Relaxed structures from a DFT study of H2O adsorbed on amorphous HfO2 with 6.7 F per nm²

They can include metastable forms and reference structures, such as a clean host or a free molecule. Learned potentials proposed many of the starting structures, and made any amorphous part.

A slab (F8H8Hf28O56), relaxed in r2SCAN+rVV10 with the first 49 atoms held:
100
Lattice="11.0452 0 0 -0.3012 10.8186 0 0 0 30" pbc="T T F"
H 3.936 6.808 5
O 4.146 7.473 5.655
H 0.503 1.544 6.021
H 2.618 3.776 6.006
O 1.034 0.885 6.479
O 1.971 3.436 6.627
H 6.892 8.544 6.691
O 1.544 9.102 6.869
O 9.528 8.735 7.066
Hf 3.057 7.979 7.209
H 4.377 10.627 7.22
O 2.018 6.307 7.3
O 4.565 9.685 7.311
O 6.901 8.257 7.61
Hf -0.088 9.996 7.559
O 10.165 4.413 7.75
Hf 2.333 1.742 7.914
O 4.261 1.958 7.916
Hf 1.026 4.792 7.981
H 6.879 6.044 7.958
O 9.872 0.572 8.287
O 6.962 5.309 8.578
O 7.571 2.533 8.751
Hf 8.725 8.243 8.782
O 1.72 0.124 8.932
Hf 5.617 9.168 9.042
O 1.548 3.061 9.13
Hf 8.717 4.309 9.109
O 3.958 7.954 9.117
Hf 5.618 2.347 9.356
O 9.403 6.454 9.389
O 10.53 9.066 9.431
O 5.564 0.263 9.567
Hf 8.797 1.012 9.78
O 7.66 9.826 9.836
O 0.983 5.385 9.872
O 5.046 4.194 9.951
O 6.887 7.56 9.973
O 9.74 2.813 10.215
Hf 6.206 5.764 10.69
O 1.466 8.172 10.661
Hf 0.733 10.249 10.7
Hf -0.152 6.857 10.828
Hf 0.517 3.438 10.92
O 7.726 4.499 10.956
O 4.279 2.079 11.061
O 6.846 1.814 11.203
Hf 3.387 7.977 11.179
O 5.192 9.052 11.168
O 9.961 0.186 11.258
O 0.992 1.503 11.344
O 4.188 6.148 11.363
O 10.289 5.048 11.606
O 2.792 10.201 11.583
Hf 5.141 0.304 11.658
Hf 7.384 8.713 11.738
Hf 4.02 3.968 11.794
O 9.409 8.122 11.802
O 2.035 4.138 12.176
O 6.857 6.84 12.392
O 6.677 10.443 12.53
Hf 7.372 3.164 12.626
O 5.764 4.366 12.658
O 0.433 9.9 12.718
O 0.396 6.865 12.928
Hf 10.757 1.079 12.983
O -0.044 3.16 13.236
O 2.966 8.102 13.231
O 8.815 1.789 13.312
O 3.763 2.791 13.518
O 4.443 0.149 13.591
Hf 10.283 5.136 13.588
O 8.294 4.741 13.753
Hf 10.14 8.611 13.75
Hf 2.221 10.117 13.762
O 7.901 8.682 13.897
O 1.544 1.208 14.017
Hf 1.899 3.343 14.117
Hf 7.883 0.194 14.184
O 6.444 1.815 14.173
Hf 7.501 6.621 14.245
O 9.586 10.523 14.325
O 3.29 5.231 14.387
Hf 1.894 6.869 14.402
O 9.488 6.825 14.616
F 5.486 7.187 14.74
O 0.826 5.042 14.843
Hf 4.569 1.679 14.927
O 0.948 8.629 14.862
F 3.258 0.008 15.641
F 5.196 3.65 15.667
Hf 4.63 5.586 15.771
F 2.837 2.7 15.872
F 6.78 5.649 15.937
F 3.167 7.14 16.043
F 7.005 10.675 16.053
H 6.14 0.605 16.866
O 5.3 1.115 16.974
H 4.67 0.539 17.423
F 4.237 5.361 17.611

A slab (F8H8Hf28O56), relaxed in r2SCAN+rVV10 with the first 49 atoms held:
100
Lattice="11.0452 0 0 -0.3012 10.8186 0 0 0 30" pbc="T T F"
H 3.936 6.808 5
O 4.146 7.473 5.655
H 0.503 1.544 6.021
H 2.618 3.776 6.006
O 1.034 0.885 6.479
O 1.971 3.436 6.627
H 6.892 8.544 6.691
O 1.544 9.102 6.869
O 9.528 8.735 7.066
Hf 3.057 7.979 7.209
H 4.377 10.627 7.22
O 2.018 6.307 7.3
O 4.565 9.685 7.311
O 6.901 8.257 7.61
Hf -0.088 9.996 7.559
O 10.165 4.413 7.75
Hf 2.333 1.742 7.914
O 4.261 1.958 7.916
Hf 1.026 4.792 7.981
H 6.879 6.044 7.958
O 9.872 0.572 8.287
O 6.962 5.309 8.578
O 7.571 2.533 8.751
Hf 8.725 8.243 8.782
O 1.72 0.124 8.932
Hf 5.617 9.168 9.042
O 1.548 3.061 9.13
Hf 8.717 4.309 9.109
O 3.958 7.954 9.117
Hf 5.618 2.347 9.356
O 9.403 6.454 9.389
O 10.53 9.066 9.431
O 5.564 0.263 9.567
Hf 8.797 1.012 9.78
O 7.66 9.826 9.836
O 0.983 5.385 9.872
O 5.046 4.194 9.951
O 6.887 7.56 9.973
O 9.74 2.813 10.215
Hf 6.206 5.764 10.69
O 1.466 8.172 10.661
Hf 0.733 10.249 10.7
Hf -0.152 6.857 10.828
Hf 0.517 3.438 10.92
O 7.726 4.499 10.956
O 4.279 2.079 11.061
O 6.846 1.814 11.203
Hf 3.387 7.977 11.179
O 5.192 9.052 11.168
O 9.989 0.181 11.246
O 1.018 1.501 11.359
O 4.185 6.154 11.359
O 10.278 5.034 11.6
O 2.825 10.205 11.605
Hf 5.116 0.31 11.693
Hf 7.366 8.72 11.741
Hf 4.018 3.979 11.784
O 9.397 8.115 11.785
O 2.032 4.16 12.179
O 6.845 6.849 12.393
Hf 7.413 3.178 12.591
O 5.778 4.373 12.622
O 6.626 10.439 12.566
O 0.443 9.88 12.712
O 0.383 6.844 12.909
Hf 10.78 1.07 12.99
O -0.025 3.147 13.235
O 2.934 8.091 13.22
O 8.855 1.785 13.267
O 3.768 2.845 13.511
Hf 10.273 5.12 13.583
O 4.372 0.246 13.73
Hf 10.125 8.596 13.739
Hf 2.226 10.099 13.737
O 8.284 4.746 13.767
O 7.905 8.687 13.888
O 1.566 1.173 14.074
O 6.534 1.922 14.112
Hf 1.911 3.333 14.125
Hf 7.911 0.198 14.187
Hf 7.494 6.632 14.249
O 9.603 10.515 14.325
O 3.303 5.265 14.436
Hf 1.865 6.84 14.385
O 9.478 6.815 14.603
F 5.464 7.247 14.729
O 0.818 5.031 14.834
Hf 4.753 1.879 14.932
O 0.86 8.552 14.873
F 5.265 3.771 15.732
Hf 4.611 5.705 15.822
O 2.768 9.949 15.836
F 2.861 2.764 15.858
F 6.771 5.76 15.98
F 6.916 10.78 15.963
F 3.088 7.175 16.074
H 2.171 9.439 16.394
H 3.397 10.52 16.353
F 4.636 0.871 16.627
F 4.249 5.473 17.665

A slab (F8H8Hf28O56), relaxed in r2SCAN+rVV10 with the first 49 atoms held:
100
Lattice="11.0452 0 0 -0.3012 10.8186 0 0 0 30" pbc="T T F"
H 3.936 6.808 5
O 4.146 7.473 5.655
H 0.503 1.544 6.021
H 2.618 3.776 6.006
O 1.034 0.885 6.479
O 1.971 3.436 6.627
H 6.892 8.544 6.691
O 1.544 9.102 6.869
O 9.528 8.735 7.066
Hf 3.057 7.979 7.209
H 4.377 10.627 7.22
O 2.018 6.307 7.3
O 4.565 9.685 7.311
O 6.901 8.257 7.61
Hf -0.088 9.996 7.559
O 10.165 4.413 7.75
Hf 2.333 1.742 7.914
O 4.261 1.958 7.916
Hf 1.026 4.792 7.981
H 6.879 6.044 7.958
O 9.872 0.572 8.287
O 6.962 5.309 8.578
O 7.571 2.533 8.751
Hf 8.725 8.243 8.782
O 1.72 0.124 8.932
Hf 5.617 9.168 9.042
O 1.548 3.061 9.13
Hf 8.717 4.309 9.109
O 3.958 7.954 9.117
Hf 5.618 2.347 9.356
O 9.403 6.454 9.389
O 10.53 9.066 9.431
O 5.564 0.263 9.567
Hf 8.797 1.012 9.78
O 7.66 9.826 9.836
O 0.983 5.385 9.872
O 5.046 4.194 9.951
O 6.887 7.56 9.973
O 9.74 2.813 10.215
Hf 6.206 5.764 10.69
O 1.466 8.172 10.661
Hf 0.733 10.249 10.7
Hf -0.152 6.857 10.828
Hf 0.517 3.438 10.92
O 7.726 4.499 10.956
O 4.279 2.079 11.061
O 6.846 1.814 11.203
Hf 3.387 7.977 11.179
O 5.192 9.052 11.168
O 9.959 0.186 11.261
O 0.99 1.503 11.346
O 4.187 6.148 11.362
O 10.29 5.047 11.607
O 2.789 10.2 11.584
Hf 5.146 0.306 11.657
Hf 7.386 8.712 11.736
Hf 4.022 3.967 11.796
O 9.41 8.123 11.803
O 2.038 4.132 12.177
O 6.859 6.84 12.391
O 6.683 10.443 12.523
Hf 7.367 3.16 12.631
O 5.764 4.373 12.659
O 0.432 9.902 12.721
O 0.395 6.864 12.929
Hf 10.755 1.078 12.986
O -0.044 3.159 13.238
O 2.965 8.101 13.233
O 8.814 1.79 13.319
O 3.769 2.789 13.526
O 4.45 0.141 13.584
Hf 10.282 5.134 13.588
O 8.293 4.739 13.758
Hf 10.139 8.615 13.752
Hf 2.226 10.117 13.762
O 7.899 8.682 13.897
O 1.546 1.208 14.018
O 6.434 1.82 14.148
Hf 1.899 3.342 14.117
Hf 7.873 0.195 14.181
Hf 7.502 6.623 14.244
O 9.579 10.524 14.331
O 3.29 5.236 14.378
Hf 1.886 6.871 14.401
O 9.488 6.826 14.616
F 5.485 7.197 14.736
O 0.826 5.041 14.843
Hf 4.556 1.663 14.931
O 0.946 8.629 14.863
F 3.288 0.019 15.629
F 5.197 3.665 15.668
Hf 4.622 5.605 15.761
F 2.838 2.712 15.872
F 6.775 5.656 15.939
F 6.932 10.691 16.033
F 3.156 7.126 16.056
H 6.179 0.77 16.91
O 5.39 1.356 16.986
H 5.656 2.168 17.433
F 4.267 5.328 17.608
